Relaxed structures from a DFT study of Al(CH3)2 adsorbed on Al-terminated θ-CuAl2(001) precovered with 21.9 Cu per nm²

They can include metastable forms and reference structures, such as a clean host or a free molecule. Learned potentials proposed many of the starting structures, and made any amorphous part.

A slab (Al65C2Cu56H6), relaxed in rev-vdW-DF2 with the first 48 atoms held:
129
Lattice="12.0884 0 0 0 12.0884 0 0 0 27.5" pbc="T T F"
Al 3.979 0.957 6
Al 10.023 0.957 6
Al 0.957 2.065 6
Al 7.001 2.065 6
Al 5.088 3.979 6
Al 11.132 3.979 6
Al 2.065 5.088 6
Al 8.11 5.088 6
Al 3.979 7.001 6
Al 10.023 7.001 6
Al 0.957 8.11 6
Al 7.001 8.11 6
Al 5.088 10.023 6
Al 11.132 10.023 6
Al 2.065 11.132 6
Al 8.11 11.132 6
Cu 0 0 7.218
Cu 6.044 0 7.218
Cu 3.022 3.022 7.218
Cu 9.066 3.022 7.218
Cu 0 6.044 7.218
Cu 6.044 6.044 7.218
Cu 3.022 9.066 7.218
Cu 9.066 9.066 7.218
Al 2.065 0.957 8.435
Al 8.11 0.957 8.435
Al 5.088 2.065 8.435
Al 11.132 2.065 8.435
Al 0.957 3.979 8.435
Al 7.001 3.979 8.435
Al 3.979 5.088 8.435
Al 10.023 5.088 8.435
Al 2.065 7.001 8.435
Al 8.11 7.001 8.435
Al 5.088 8.11 8.435
Al 11.132 8.11 8.435
Al 0.957 10.023 8.435
Al 7.001 10.023 8.435
Al 3.979 11.132 8.435
Al 10.023 11.132 8.435
Cu 0 0 9.653
Cu 6.044 0 9.653
Cu 3.022 3.022 9.653
Cu 9.066 3.022 9.653
Cu 0 6.044 9.653
Cu 6.044 6.044 9.653
Cu 3.022 9.066 9.653
Cu 9.066 9.066 9.653
Al 1.003 8.099 10.72
Al 11.137 10.044 10.691
Al 5.106 10.051 10.741
Al 3.98 0.949 10.831
Al 9.996 0.92 10.79
Al 6.968 2.068 10.842
Al 5.091 3.991 10.79
Al 8.073 5.043 10.827
Al 2.104 5.102 10.824
Al 4.034 7.057 10.847
Al 7.094 8.057 10.849
Al 2.117 11.138 10.834
Al 8.132 11.123 10.846
Al 0.954 2.037 10.867
Al 11.112 3.949 10.868
Al 10.104 7.006 10.877
Cu 2.996 3.002 12.106
Cu 8.956 2.975 12.106
Cu 3.108 9.088 12.119
Cu 9.15 9.062 12.103
Cu 0.049 12.007 12.073
Cu 6.065 12.08 12.106
Cu 0.069 5.91 12.18
Cu 5.992 6.08 12.172
Cu 11.555 8.581 12.596
Cu 8.397 6.641 12.696
Cu 5.517 8.651 12.691
Al 10.878 1.681 13.215
Al 4.911 1.777 13.335
Al 0.635 3.57 13.338
Al 2.045 0.936 13.412
Al 8.02 0.954 13.37
Al 10.133 4.954 13.383
Cu 2.324 5.271 13.407
Al 1.53 7.59 13.385
Al 7.367 10.201 13.372
Al 1.264 10.293 13.385
Al 10.183 10.922 13.356
Al 4.695 4.466 13.488
Al 4.103 10.941 13.547
Al 7.357 4.37 13.715
Al 4.048 7.042 13.783
Al 9.884 7.999 14.263
Al 6.724 7.319 14.434
Cu 9.211 2.902 14.588
Cu 2.976 3.07 14.588
Cu 11.918 6.296 14.713
Cu 5.999 12.05 14.678
Cu 12.009 11.964 14.764
Cu 2.996 9.08 14.939
Cu 0.244 8.836 15.129
Cu 5.909 9.46 15.154
Cu 9.735 0.54 15.25
Cu 8.637 6.088 15.27
Cu 11.502 2.502 15.395
Cu 5.603 3.073 15.357
Cu 2.186 11.388 15.399
Cu 3.974 1.053 15.569
Cu 1.142 4.338 15.706
Cu 3.708 5.111 15.723
Cu 2.067 6.877 15.702
Cu 10.258 10.118 15.716
Cu 7.941 11.031 15.672
Cu 7.495 1.517 15.804
Cu 1.549 1.615 15.848
Cu 10.509 4.675 15.946
Cu 6.091 5.467 15.867
Cu 8.197 8.606 15.974
Cu 4.61 7.489 16.083
Cu 4.349 10.812 16.228
Cu 7.901 3.936 16.259
Cu 10.456 7.457 16.514
Al 0.219 6.086 17.342
H 10.567 8.395 18.37
H 1.639 4.173 18.457
C 11.292 7.561 18.47
C 0.998 4.995 18.808
H 0.137 8.06 18.783
H 10.926 6.932 19.295
H 0.186 4.561 19.414
H 1.608 5.646 19.456

A slab (Al65C2Cu56H6), relaxed in rev-vdW-DF2 with the first 48 atoms held:
129
Lattice="12.0884 0 0 0 12.0884 0 0 0 27.5" pbc="T T F"
Al 3.979 0.957 6
Al 10.023 0.957 6
Al 0.957 2.065 6
Al 7.001 2.065 6
Al 5.088 3.979 6
Al 11.132 3.979 6
Al 2.065 5.088 6
Al 8.11 5.088 6
Al 3.979 7.001 6
Al 10.023 7.001 6
Al 0.957 8.11 6
Al 7.001 8.11 6
Al 5.088 10.023 6
Al 11.132 10.023 6
Al 2.065 11.132 6
Al 8.11 11.132 6
Cu 0 0 7.218
Cu 6.044 0 7.218
Cu 3.022 3.022 7.218
Cu 9.066 3.022 7.218
Cu 0 6.044 7.218
Cu 6.044 6.044 7.218
Cu 3.022 9.066 7.218
Cu 9.066 9.066 7.218
Al 2.065 0.957 8.435
Al 8.11 0.957 8.435
Al 5.088 2.065 8.435
Al 11.132 2.065 8.435
Al 0.957 3.979 8.435
Al 7.001 3.979 8.435
Al 3.979 5.088 8.435
Al 10.023 5.088 8.435
Al 2.065 7.001 8.435
Al 8.11 7.001 8.435
Al 5.088 8.11 8.435
Al 11.132 8.11 8.435
Al 0.957 10.023 8.435
Al 7.001 10.023 8.435
Al 3.979 11.132 8.435
Al 10.023 11.132 8.435
Cu 0 0 9.653
Cu 6.044 0 9.653
Cu 3.022 3.022 9.653
Cu 9.066 3.022 9.653
Cu 0 6.044 9.653
Cu 6.044 6.044 9.653
Cu 3.022 9.066 9.653
Cu 9.066 9.066 9.653
Al 8.093 5.058 10.631
Al 5.11 9.999 10.6
Al 4.024 1.023 10.757
Al 10.016 0.956 10.795
Al 0.97 2.066 10.839
Al 6.994 2.075 10.845
Al 5.121 3.967 10.841
Al 11.157 3.957 10.798
Al 2.079 5.067 10.762
Al 10.072 7.015 10.81
Al 1.058 8.045 10.831
Al 2.049 11.141 10.79
Al 8.169 11.094 10.838
Al 4.034 7.028 10.855
Al 7.056 8.112 10.912
Al 11.166 9.991 10.879
Cu 12.048 0.031 12.098
Cu 3.045 2.994 12.13
Cu 9.051 3.113 12.109
Cu 12.059 5.995 12.106
Cu 6.162 12.047 12.109
Cu 6.17 6.041 12.165
Cu 3.084 9.099 12.185
Cu 9.228 8.968 12.256
Cu 8.698 6.017 12.708
Cu 2.34 6.609 12.747
Al 3.782 11.544 12.841
Cu 5.669 9.604 12.874
Cu 11.919 8.466 12.959
Al 7.907 1.248 13.329
Al 4.366 4.827 13.321
Al 10.689 1.589 13.375
Al 1.525 1.532 13.541
Al 5.083 2.002 13.462
Al 1.31 4.331 13.46
Al 10.581 4.511 13.524
Al 1.322 10.577 13.484
Al 7.171 4.094 13.59
Al 4.519 7.571 13.712
Al 7.328 7.788 13.739
Al 7.804 10.601 13.682
Al 10.599 10.519 13.764
Al 10.037 7.277 14.33
Cu 5.611 11.772 14.517
Cu 0.191 6.23 14.635
Cu 3.725 9.835 14.63
Cu 3.106 3.19 14.736
Al 1.883 8.177 14.653
Cu 9.193 2.822 14.95
Cu 12.06 0.256 15.006
Cu 2.694 12.038 15.049
Cu 9.331 0.203 15.063
Cu 11.787 2.944 15.068
Cu 3.167 5.82 15.166
Cu 5.829 6.149 15.265
Cu 5.407 3.699 15.381
Cu 6.125 9.133 15.382
Cu 8.886 9.249 15.504
Cu 6.96 1.738 15.553
Cu 11.682 8.481 15.628
Cu 10.105 5.139 15.798
Cu 4.444 1.415 15.921
Cu 8.146 6.863 15.877
Cu 1.322 4.473 16.04
Cu 7.678 4.466 15.963
Cu 1.257 10.254 16.003
Cu 7.34 11.233 16.115
Cu 1.681 1.886 16.176
Cu 3.985 7.928 16.155
Cu 10.824 10.642 16.249
Cu 1.509 6.947 16.642
Cu 4.731 10.938 16.613
Al 2.683 12.042 17.496
H 0.905 1.939 18.165
H 4.84 10.383 18.523
C 1.537 1.145 18.624
C 3.935 11.002 18.732
H 0.813 0.486 19.134
H 3.24 10.292 19.212
H 2.162 1.645 19.38
H 4.257 11.745 19.478

A slab (Al65C2Cu56H6), relaxed in rev-vdW-DF2 with the first 48 atoms held:
129
Lattice="12.0884 0 0 0 12.0884 0 0 0 27.5" pbc="T T F"
Al 3.979 0.957 6
Al 10.023 0.957 6
Al 0.957 2.065 6
Al 7.001 2.065 6
Al 5.088 3.979 6
Al 11.132 3.979 6
Al 2.065 5.088 6
Al 8.11 5.088 6
Al 3.979 7.001 6
Al 10.023 7.001 6
Al 0.957 8.11 6
Al 7.001 8.11 6
Al 5.088 10.023 6
Al 11.132 10.023 6
Al 2.065 11.132 6
Al 8.11 11.132 6
Cu 0 0 7.218
Cu 6.044 0 7.218
Cu 3.022 3.022 7.218
Cu 9.066 3.022 7.218
Cu 0 6.044 7.218
Cu 6.044 6.044 7.218
Cu 3.022 9.066 7.218
Cu 9.066 9.066 7.218
Al 2.065 0.957 8.435
Al 8.11 0.957 8.435
Al 5.088 2.065 8.435
Al 11.132 2.065 8.435
Al 0.957 3.979 8.435
Al 7.001 3.979 8.435
Al 3.979 5.088 8.435
Al 10.023 5.088 8.435
Al 2.065 7.001 8.435
Al 8.11 7.001 8.435
Al 5.088 8.11 8.435
Al 11.132 8.11 8.435
Al 0.957 10.023 8.435
Al 7.001 10.023 8.435
Al 3.979 11.132 8.435
Al 10.023 11.132 8.435
Cu 0 0 9.653
Cu 6.044 0 9.653
Cu 3.022 3.022 9.653
Cu 9.066 3.022 9.653
Cu 0 6.044 9.653
Cu 6.044 6.044 9.653
Cu 3.022 9.066 9.653
Cu 9.066 9.066 9.653
Al 5.106 10.029 10.633
Al 2.042 5.066 10.726
Al 8.168 5.125 10.689
Al 10.019 0.92 10.825
Al 3.959 7.013 10.788
Al 1.014 8.124 10.779
Al 11.103 10.06 10.809
Al 8.128 11.087 10.829
Al 2.094 11.174 10.821
Al 4.018 0.947 10.868
Al 7.038 2.013 10.869
Al 0.981 2.069 10.876
Al 5.102 3.979 10.864
Al 11.183 3.995 10.876
Al 10.103 7.075 10.939
Al 7.056 8.057 10.889
Cu 12.057 0.027 12.071
Cu 3.059 3.031 12.054
Cu 9.178 2.951 12.055
Cu 0.097 6.049 12.139
Cu 5.904 6.037 12.149
Cu 3.147 9.194 12.144
Cu 9.109 9.08 12.197
Cu 6.139 11.988 12.173
Cu 8.276 6.579 12.702
Cu 11.585 8.457 12.688
Cu 3.336 5.499 12.794
Cu 5.857 9.396 12.791
Al 7.19 3.981 12.987
Al 5.116 2.003 13.188
Al 2.207 1.052 13.285
Al 11.15 2.105 13.265
Al 10.114 4.953 13.344
Al 1.241 10.302 13.304
Al 1.119 4.104 13.373
Al 8.027 1.297 13.526
Al 4.405 7.644 13.598
Al 4.141 11.154 13.581
Al 1.688 7.385 13.683
Al 7.766 10.614 13.67
Al 10.484 10.685 13.718
Al 9.826 7.6 14.301
Cu 3.304 3.379 14.441
Al 5.193 5.036 14.392
Cu 0.144 0.199 14.475
Al 7.019 7.941 14.478
Cu 11.908 6.164 14.695
Cu 9.018 3.205 14.781
Cu 6.242 0.248 14.879
Cu 7.645 5.341 14.986
Cu 12.031 9.06 15.025
Cu 6.374 2.88 15.082
Cu 2.756 9.211 15.063
Cu 11.527 3.712 15.177
Cu 4.034 1.279 15.39
Cu 1.376 2.147 15.394
Cu 2.276 11.617 15.358
Cu 8.805 11.935 15.423
Cu 3.447 6.577 15.545
Cu 10.586 1.48 15.65
Cu 1.688 4.826 15.734
Cu 9.282 9.519 15.791
Cu 9.883 5.411 15.902
Cu 5.003 8.558 15.888
Cu 6.896 10.101 15.944
Cu 4.534 10.926 16.017
Cu 5.88 6.371 16.33
Cu 1.258 7.368 16.303
Cu 11.113 11.093 16.277
Cu 8.298 7.305 16.422
Cu 4.118 4.4 16.456
Cu 10.801 7.631 16.552
Al 1.088 9.78 17.098
H 11.525 11.949 18.036
H 2.131 7.387 18.173
C 0.224 11.197 18.282
C 1.874 8.445 18.407
H 1.081 11.826 18.578
H 2.841 8.881 18.712
H 11.943 10.648 19.162
H 1.197 8.414 19.275

A slab (Al65C2Cu56H6), relaxed in rev-vdW-DF2 with the first 48 atoms held:
129
Lattice="12.0884 0 0 0 12.0884 0 0 0 27.5" pbc="T T F"
Al 3.979 0.957 6
Al 10.023 0.957 6
Al 0.957 2.065 6
Al 7.001 2.065 6
Al 5.088 3.979 6
Al 11.132 3.979 6
Al 2.065 5.088 6
Al 8.11 5.088 6
Al 3.979 7.001 6
Al 10.023 7.001 6
Al 0.957 8.11 6
Al 7.001 8.11 6
Al 5.088 10.023 6
Al 11.132 10.023 6
Al 2.065 11.132 6
Al 8.11 11.132 6
Cu 0 0 7.218
Cu 6.044 0 7.218
Cu 3.022 3.022 7.218
Cu 9.066 3.022 7.218
Cu 0 6.044 7.218
Cu 6.044 6.044 7.218
Cu 3.022 9.066 7.218
Cu 9.066 9.066 7.218
Al 2.065 0.957 8.435
Al 8.11 0.957 8.435
Al 5.088 2.065 8.435
Al 11.132 2.065 8.435
Al 0.957 3.979 8.435
Al 7.001 3.979 8.435
Al 3.979 5.088 8.435
Al 10.023 5.088 8.435
Al 2.065 7.001 8.435
Al 8.11 7.001 8.435
Al 5.088 8.11 8.435
Al 11.132 8.11 8.435
Al 0.957 10.023 8.435
Al 7.001 10.023 8.435
Al 3.979 11.132 8.435
Al 10.023 11.132 8.435
Cu 0 0 9.653
Cu 6.044 0 9.653
Cu 3.022 3.022 9.653
Cu 9.066 3.022 9.653
Cu 0 6.044 9.653
Cu 6.044 6.044 9.653
Cu 3.022 9.066 9.653
Cu 9.066 9.066 9.653
Al 5.099 10.011 10.607
Al 8.081 5.049 10.652
Al 4.015 1.01 10.763
Al 10.019 0.952 10.805
Al 0.96 2.058 10.834
Al 7.001 2.079 10.845
Al 5.122 3.961 10.825
Al 11.157 3.959 10.796
Al 2.084 5.081 10.775
Al 10.057 6.999 10.806
Al 1.055 8.039 10.81
Al 2.056 11.142 10.814
Al 8.172 11.096 10.825
Al 4.027 7.041 10.872
Al 7.043 8.12 10.897
Al 11.174 9.975 10.876
Cu 12.053 0.006 12.113
Cu 3.018 2.975 12.099
Cu 9.063 3.099 12.103
Cu 12.047 5.999 12.097
Cu 6.166 12.064 12.07
Cu 6.157 6.059 12.194
Cu 9.219 8.969 12.233
Cu 3.068 9.129 12.193
Cu 8.667 6.043 12.726
Cu 2.292 6.662 12.776
Cu 5.644 9.674 12.89
Al 3.804 11.562 12.907
Cu 12.033 8.458 12.989
Al 4.25 4.882 13.202
Al 7.922 1.244 13.334
Al 10.735 1.623 13.371
Al 5.084 2.071 13.409
Al 1.272 4.309 13.434
Al 1.567 1.466 13.515
Al 7.15 4.045 13.539
Al 10.557 4.54 13.507
Al 1.345 10.579 13.552
Al 4.484 7.646 13.739
Al 7.324 7.871 13.713
Al 7.84 10.622 13.659
Al 10.633 10.454 13.772
Al 10.068 7.335 14.279
Cu 5.744 11.93 14.456
Cu 0.182 6.201 14.641
Cu 3.088 3.189 14.66
Cu 3.691 9.824 14.704
Al 1.895 8.16 14.775
Cu 9.208 2.852 14.929
Cu 9.401 0.21 15.029
Cu 12.075 0.25 15.038
Cu 5.927 6.106 14.977
Cu 11.767 2.994 15.09
Cu 3.136 5.83 15.121
Cu 2.695 12.019 15.16
Cu 6.163 9.283 15.336
Cu 5.328 3.796 15.358
Cu 6.955 1.892 15.511
Cu 8.857 9.26 15.517
Cu 10.09 5.167 15.784
Cu 8.173 6.857 15.803
Cu 11.679 8.388 15.753
Cu 4.44 1.477 15.855
Cu 7.652 4.47 15.932
Cu 1.216 10.231 16.02
Cu 1.662 1.89 16.088
Cu 1.373 4.425 16.061
Cu 7.392 11.327 16.111
Cu 4.101 7.912 16.247
Cu 10.813 10.602 16.24
Cu 4.756 11.12 16.456
Cu 1.479 6.831 16.685
Al 4.54 5.684 17.187
H 4.809 8.559 18.091
H 4.311 3.296 18.21
C 4.861 7.461 18.251
H 5.915 7.285 18.525
C 4.522 4.303 18.597
H 5.492 4.274 19.119
H 4.219 7.255 19.122
H 3.744 4.555 19.339

A slab (Al65C2Cu56H6), relaxed in rev-vdW-DF2 with the first 48 atoms held:
129
Lattice="12.0884 0 0 0 12.0884 0 0 0 27.5" pbc="T T F"
Al 3.979 0.957 6
Al 10.023 0.957 6
Al 0.957 2.065 6
Al 7.001 2.065 6
Al 5.088 3.979 6
Al 11.132 3.979 6
Al 2.065 5.088 6
Al 8.11 5.088 6
Al 3.979 7.001 6
Al 10.023 7.001 6
Al 0.957 8.11 6
Al 7.001 8.11 6
Al 5.088 10.023 6
Al 11.132 10.023 6
Al 2.065 11.132 6
Al 8.11 11.132 6
Cu 0 0 7.218
Cu 6.044 0 7.218
Cu 3.022 3.022 7.218
Cu 9.066 3.022 7.218
Cu 0 6.044 7.218
Cu 6.044 6.044 7.218
Cu 3.022 9.066 7.218
Cu 9.066 9.066 7.218
Al 2.065 0.957 8.435
Al 8.11 0.957 8.435
Al 5.088 2.065 8.435
Al 11.132 2.065 8.435
Al 0.957 3.979 8.435
Al 7.001 3.979 8.435
Al 3.979 5.088 8.435
Al 10.023 5.088 8.435
Al 2.065 7.001 8.435
Al 8.11 7.001 8.435
Al 5.088 8.11 8.435
Al 11.132 8.11 8.435
Al 0.957 10.023 8.435
Al 7.001 10.023 8.435
Al 3.979 11.132 8.435
Al 10.023 11.132 8.435
Cu 0 0 9.653
Cu 6.044 0 9.653
Cu 3.022 3.022 9.653
Cu 9.066 3.022 9.653
Cu 0 6.044 9.653
Cu 6.044 6.044 9.653
Cu 3.022 9.066 9.653
Cu 9.066 9.066 9.653
Al 11.174 3.936 10.745
Al 6.994 8.137 10.746
Al 5.059 10.093 10.732
Al 11.091 10.087 10.725
Al 3.976 0.955 10.841
Al 7.015 2.047 10.827
Al 5.114 3.954 10.79
Al 2.07 5.096 10.774
Al 8.121 5.094 10.844
Al 10.064 7.025 10.839
Al 0.959 8.123 10.777
Al 2.11 11.152 10.836
Al 10.033 0.929 10.861
Al 0.984 2.031 10.863
Al 4.01 7.018 10.899
Al 8.143 11.137 10.859
Cu 6.088 0.007 12.083
Cu 2.984 3.026 12.11
Cu 9.031 2.957 12.101
Cu 0.007 6.028 12.135
Cu 9.092 9.049 12.119
Cu 3.045 9.057 12.116
Cu 0.043 12.049 12.093
Cu 6.043 6.019 12.15
Cu 5.402 8.658 12.668
Cu 11.47 8.734 12.7
Cu 2.323 5.381 13.245
Al 4.821 1.743 13.335
Al 10.6 4.433 13.333
Al 1.244 10.294 13.333
Al 8.237 0.802 13.363
Al 2.106 0.878 13.406
Al 10.982 1.695 13.37
Al 4.62 4.482 13.44
Cu 8.285 5.255 13.39
Al 7.487 7.539 13.41
Al 7.206 10.255 13.374
Al 4.122 11.037 13.371
Al 6.962 3.269 13.496
Al 0.926 3.449 13.497
Al 10.162 10.953 13.483
Al 1.364 7.603 13.558
Al 10.104 6.991 13.732
Al 4.076 7.029 13.915
Cu 6.083 0.012 14.634
Cu 3.077 3.02 14.666
Cu 9.165 2.956 14.651
Cu 0.089 5.787 14.74
Cu 9.006 9.017 14.741
Cu 3.095 9.095 14.671
Cu 0.055 11.953 14.742
Cu 6.084 6.033 14.951
Cu 6.41 8.76 15.22
Cu 5.422 3.098 15.447
Cu 11.492 3.087 15.431
Cu 9.993 0.792 15.486
Cu 0.678 9.15 15.471
Cu 8.209 11.227 15.464
Cu 2.281 11.275 15.486
Cu 3.98 0.905 15.551
Cu 1.421 1.65 15.735
Cu 7.468 1.665 15.724
Cu 9.986 5.15 15.671
Cu 3.853 5.176 15.727
Cu 8.284 6.858 15.688
Cu 7.58 4.334 15.843
Cu 2.045 6.913 15.821
Cu 4.694 10.509 15.829
Cu 10.841 7.683 15.922
Cu 10.644 10.358 15.89
Cu 1.528 4.319 15.976
Cu 4.466 7.601 16.298
Al 2.793 9.135 17.208
H 5.198 7.529 18.221
H 0.94 10.657 18.261
C 4.322 8.199 18.362
C 1.696 9.955 18.638
H 4.735 9.113 18.817
H 3.672 7.691 19.09
H 1.176 9.158 19.195
H 2.354 10.493 19.34

A slab (Al64Cu56), relaxed in rev-vdW-DF2 with the first 48 atoms held:
120
Lattice="12.0884 0 0 0 12.0884 0 0 0 27.5" pbc="T T F"
Al 3.979 0.957 6
Al 10.023 0.957 6
Al 0.957 2.065 6
Al 7.001 2.065 6
Al 5.088 3.979 6
Al 11.132 3.979 6
Al 2.065 5.088 6
Al 8.11 5.088 6
Al 3.979 7.001 6
Al 10.023 7.001 6
Al 0.957 8.11 6
Al 7.001 8.11 6
Al 5.088 10.023 6
Al 11.132 10.023 6
Al 2.065 11.132 6
Al 8.11 11.132 6
Cu 0 0 7.218
Cu 6.044 0 7.218
Cu 3.022 3.022 7.218
Cu 9.066 3.022 7.218
Cu 0 6.044 7.218
Cu 6.044 6.044 7.218
Cu 3.022 9.066 7.218
Cu 9.066 9.066 7.218
Al 2.065 0.957 8.435
Al 8.11 0.957 8.435
Al 5.088 2.065 8.435
Al 11.132 2.065 8.435
Al 0.957 3.979 8.435
Al 7.001 3.979 8.435
Al 3.979 5.088 8.435
Al 10.023 5.088 8.435
Al 2.065 7.001 8.435
Al 8.11 7.001 8.435
Al 5.088 8.11 8.435
Al 11.132 8.11 8.435
Al 0.957 10.023 8.435
Al 7.001 10.023 8.435
Al 3.979 11.132 8.435
Al 10.023 11.132 8.435
Cu 0 0 9.653
Cu 6.044 0 9.653
Cu 3.022 3.022 9.653
Cu 9.066 3.022 9.653
Cu 0 6.044 9.653
Cu 6.044 6.044 9.653
Cu 3.022 9.066 9.653
Cu 9.066 9.066 9.653
Al 8.102 5.066 10.621
Al 5.106 10.004 10.63
Al 4.02 1.018 10.763
Al 10.02 0.964 10.806
Al 0.965 2.071 10.838
Al 6.995 2.079 10.84
Al 5.121 3.968 10.836
Al 11.153 3.963 10.798
Al 2.087 5.075 10.757
Al 10.078 7.023 10.838
Al 1.057 8.047 10.83
Al 2.053 11.143 10.804
Al 8.177 11.103 10.83
Al 4.04 7.035 10.866
Al 7.053 8.113 10.904
Al 11.163 9.993 10.868
Cu 12.049 0.034 12.107
Cu 3.035 2.997 12.123
Cu 9.043 3.108 12.107
Cu 12.071 6 12.105
Cu 6.155 12.047 12.079
Cu 6.16 6.053 12.156
Cu 9.207 8.989 12.244
Cu 3.074 9.106 12.186
Cu 8.658 6.005 12.713
Cu 2.351 6.592 12.754
Cu 11.902 8.486 12.943
Cu 5.616 9.648 12.945
Al 3.784 11.577 12.89
Al 7.894 1.246 13.331
Al 4.334 4.87 13.289
Al 10.69 1.591 13.397
Al 5.081 2.079 13.445
Al 1.274 4.306 13.447
Al 1.56 1.492 13.524
Al 10.556 4.528 13.508
Al 1.309 10.579 13.517
Al 7.134 4.089 13.581
Al 4.506 7.579 13.748
Al 7.305 7.793 13.727
Al 7.79 10.598 13.673
Al 10.587 10.526 13.756
Al 10.021 7.294 14.279
Cu 5.701 11.933 14.477
Cu 0.157 6.199 14.642
Al 1.821 8.135 14.637
Cu 3.63 9.823 14.622
Cu 3.101 3.221 14.71
Cu 9.185 2.86 14.929
Cu 12.085 0.255 15.033
Cu 9.312 0.194 15.059
Cu 11.755 2.98 15.083
Cu 2.687 12.02 15.149
Cu 3.216 5.818 15.217
Cu 5.338 3.849 15.406
Cu 5.802 6.294 15.448
Cu 6.11 9.049 15.435
Cu 6.93 1.908 15.499
Cu 8.886 9.264 15.501
Cu 11.629 8.416 15.682
Cu 10.084 5.175 15.785
Cu 4.432 1.466 15.881
Cu 7.652 4.517 15.943
Cu 8.161 6.907 15.883
Cu 1.339 4.473 16.043
Cu 1.247 10.179 15.985
Cu 1.664 1.904 16.085
Cu 7.305 11.186 16.11
Cu 3.902 7.983 16.205
Cu 10.836 10.625 16.226
Cu 4.72 10.964 16.436
Cu 1.488 6.933 16.644
